Relaxed crystal structures

GeMo2O7 (Cmmm), relaxed in r2SCAN+rVV10:
{"group": "Cmmm", "cell": {"a": 6.128, "b": 10.894, "c": 3.713}, "sites": [["Ge", "2a", 0, 0, 0], ["Mo", "4i", 0, 0.3495, 0], ["O", "2d", 0, 0, 0.5], ["O", "4e", 0.25, 0.25, 0], ["O", "4g", 0.2997, 0, 0], ["O", "4j", 0, 0.3518, 0.5]]}

GeMo2O7 (C2), relaxed in r2SCAN+rVV10:
{"group": "C2", "cell": {"a": 9.318, "b": 3.763, "c": 6.88, "beta": 102.67}, "sites": [["Ge", "2b", 0, 0.25, 0.5], ["Mo", "4c", 0.1892, -0.0203, 0.1607], ["O", "2a", 0, -0.0138, 0], ["O", "4c", 0.2853, -0.0149, 0.894], ["O", "4c", 0.3988, -0.0073, 0.3056], ["O", "4c", 0.1312, 1.0051, 0.3978]]}

GeMo2O7 (C2/c), relaxed in r2SCAN+rVV10:
{"group": "C2/c", "cell": {"a": 17.3, "b": 4.624, "c": 5.341, "beta": 91.6}, "sites": [["Ge", "4c", 0.25, 0.25, 0], ["Mo", "8f", 0.3987, 0.256, 0.7016], ["O", "8f", 0.289, 0.9325, 0.2108], ["O", "8f", 0.3478, 0.4306, 0.0092], ["O", "8f", 0.4228, 0.9507, 0.9241], ["O", "4e", 0.5, 0.3917, 0.75]]}

GeMo2O7 (P21/c), relaxed in r2SCAN+rVV10:
{"group": "P2_1/c", "cell": {"a": 17.33, "b": 4.623, "c": 5.327, "beta": 91.76}, "sites": [["Ge", "4e", 0.0672, -0.0113, 0.8538], ["Mo", "4e", 0.2167, 0.0082, 0.5613], ["Mo", "4e", 0.4193, 0.0133, 0.6521], ["O", "4e", 0.0297, 0.317, 0.6426], ["O", "4e", 0.1076, 0.6822, 0.0669], ["O", "4e", 0.1646, 0.1804, 0.8667], ["O", "4e", 0.2407, 0.7031, 0.7837], ["O", "4e", 0.3182, 0.144, 0.6051], ["O", "4e", 0.397, 0.7002, 0.4269], ["O", "4e", 0.47, 0.1779, 0.3385]]}

GeMo2O7 (P21/c), relaxed in r2SCAN+rVV10:
{"group": "P2_1/c", "cell": {"a": 34.613, "b": 4.635, "c": 5.328, "beta": 91.73}, "sites": [["Ge", "4e", 0.034, 0.0028, 0.857], ["Ge", "4e", 0.1016, 0.9907, 0.5684], ["Mo", "4e", 0.1762, 0.0073, 0.2754], ["Mo", "4e", 0.2777, 0.0127, 0.3669], ["Mo", "4e", 0.3583, 0.988, 0.0617], ["Mo", "4e", 0.4597, 0.9881, 0.1522], ["O", "4e", 0.014, 0.3189, 0.6439], ["O", "4e", 0.0534, 0.6823, 0.0701], ["O", "4e", 0.0823, 0.3179, 0.356], ["O", "4e", 0.1218, 0.6818, 0.7817], ["O", "4e", 0.1503, 0.181, 0.5809], ["O", "4e", 0.1884, 0.7038, 0.4982], ["O", "4e", 0.2271, 0.1432, 0.3192], ["O", "4e", 0.2665, 0.7002, 0.1414], ["O", "4e", 0.3028, 0.1769, 0.0513], ["O", "4e", 0.3331, 0.8222, 0.3755], ["O", "4e", 0.3693, 0.3001, 0.2848], ["O", "4e", 0.409, 0.8573, 0.1069], ["O", "4e", 0.4487, 0.2999, 0.9288], ["O", "4e", 0.4848, 0.8224, 0.8374]]}

GeMo2O7 (P2/c), relaxed in r2SCAN+rVV10:
{"group": "P2/c", "cell": {"a": 9.333, "b": 5.066, "c": 5.5, "beta": 103.28}, "sites": [["Ge", "2e", 0, 0.8329, 0.25], ["Mo", "4g", 0.3082, 0.259, 0.2765], ["O", "4g", 0.1206, 0.106, 0.1467], ["O", "4g", 0.2558, 0.4482, 0.905], ["O", "4g", 0.3582, 0.937, 0.0396], ["O", "2f", 0.5, 0.3571, 0.25]]}

GeMo2O7 (Pnma), relaxed in r2SCAN+rVV10:
{"group": "Pnma", "cell": {"a": 5.337, "b": 17.361, "c": 4.622}, "sites": [["Ge", "4a", 0, 0, 0], ["Mo", "8d", 0.6927, 0.1483, 0.0058], ["O", "8d", 0.2062, 0.0386, 0.6821], ["O", "8d", 0.0015, 0.0978, 0.1799], ["O", "8d", 0.9093, 0.1723, 0.7006], ["O", "4c", 0.7113, 0.25, 0.1388]]}

GeMo2O7 (P21/c), relaxed in r2SCAN+rVV10:
{"group": "P2_1/c", "cell": {"a": 33.936, "b": 4.749, "c": 5.359, "beta": 90.38}, "sites": [["Ge", "4e", 0.0343, 0.0025, 0.852], ["Ge", "4e", 0.1027, 0.9916, 0.5559], ["Mo", "4e", 0.1776, 0.0043, 0.2379], ["Mo", "4e", 0.2822, -0.0005, 0.347], ["Mo", "4e", 0.387, 0.9934, 0.421], ["Mo", "4e", 0.4668, 0.0127, 0.0997], ["O", "4e", 0.0144, 0.3241, 0.6427], ["O", "4e", 0.0536, 0.6761, 0.0616], ["O", "4e", 0.0834, 0.3231, 0.3459], ["O", "4e", 0.1221, 0.6751, 0.7633], ["O", "4e", 0.1523, 0.175, 0.559], ["O", "4e", 0.1881, 0.6872, 0.4562], ["O", "4e", 0.2259, 0.1293, 0.307], ["O", "4e", 0.2695, 0.6898, 0.1449], ["O", "4e", 0.2942, 0.31, 0.5435], ["O", "4e", 0.3375, 0.873, 0.3746], ["O", "4e", 0.378, 0.3076, 0.2053], ["O", "4e", 0.412, 0.8219, 0.0983], ["O", "4e", 0.445, 0.3291, 0.92], ["O", "4e", 0.4833, 0.6948, 0.3019]]}

GeMo2O7 (P21), relaxed in r2SCAN+rVV10:
{"group": "P2_1", "cell": {"a": 16.76, "b": 4.739, "c": 5.335, "beta": 90.32}, "sites": [["Mo", "2a", 0.0673, 0, 0.6514], ["Ge", "2a", 0.2144, 0.021, 0.3258], ["Mo", "2a", 0.4142, -0.0147, 0.4142], ["Mo", "2a", 0.0674, 0.518, 0.1477], ["Mo", "2a", 0.2321, 0.5217, 0.8278], ["Ge", "2a", 0.4332, 0.4911, 0.9117], ["O", "2a", 0.0334, 0.3195, 0.452], ["O", "2a", 0.1106, 0.6782, 0.8283], ["O", "2a", 0.1791, 0.1932, 0.6383], ["O", "2a", 0.2449, 0.7039, 0.5419], ["O", "2a", 0.3185, 0.15, 0.3674], ["O", "2a", 0.4003, 0.6943, 0.1967], ["O", "2a", 0.4677, 0.1805, 0.1002], ["O", "2a", 0.0329, 0.2028, 0.9516], ["O", "2a", 0.113, 0.846, 0.3291], ["O", "2a", 0.1778, 0.3223, 0.1367], ["O", "2a", 0.2454, 0.8132, 0.0434], ["O", "2a", 0.3281, 0.3605, 0.8728], ["O", "2a", 0.3998, 0.8068, 0.6978], ["O", "2a", 0.4638, 0.3224, 0.6005]]}

GeMo2O7 (P21), relaxed in r2SCAN+rVV10:
{"group": "P2_1", "cell": {"a": 5.319, "b": 4.69, "c": 17.174, "beta": 90.38}, "sites": [["Ge", "2a", 0.0608, 0, 0.3649], ["Ge", "2a", 0.2529, 0.4954, 0.5007], ["Mo", "2a", 0.2008, 0.9918, 0.7699], ["Mo", "2a", 0.2506, 0.9746, 0.978], ["Mo", "2a", 0.2998, 0.9877, 0.1962], ["Mo", "2a", 0.4504, 0.9991, 0.6473], ["O", "2a", 0.0192, 0.1663, 0.2644], ["O", "2a", 0.028, 0.2671, 0.9716], ["O", "2a", 0.0452, 0.8206, 0.4623], ["O", "2a", 0.0962, 0.6838, 0.1886], ["O", "2a", 0.1332, 0.1921, 0.672], ["O", "2a", 0.2301, 0.8343, 0.8832], ["O", "2a", 0.2451, 0.6729, 0.5995], ["O", "2a", 0.2485, 0.311, 0.4027], ["O", "2a", 0.2721, 0.1377, 0.105], ["O", "2a", 0.34, 0.8093, 0.3226], ["O", "2a", 0.4025, 0.2932, 0.8112], ["O", "2a", 0.4602, 0.685, 0.0285], ["O", "2a", 0.459, 0.1812, 0.5389], ["O", "2a", 0.4836, 0.2849, 0.255]]}
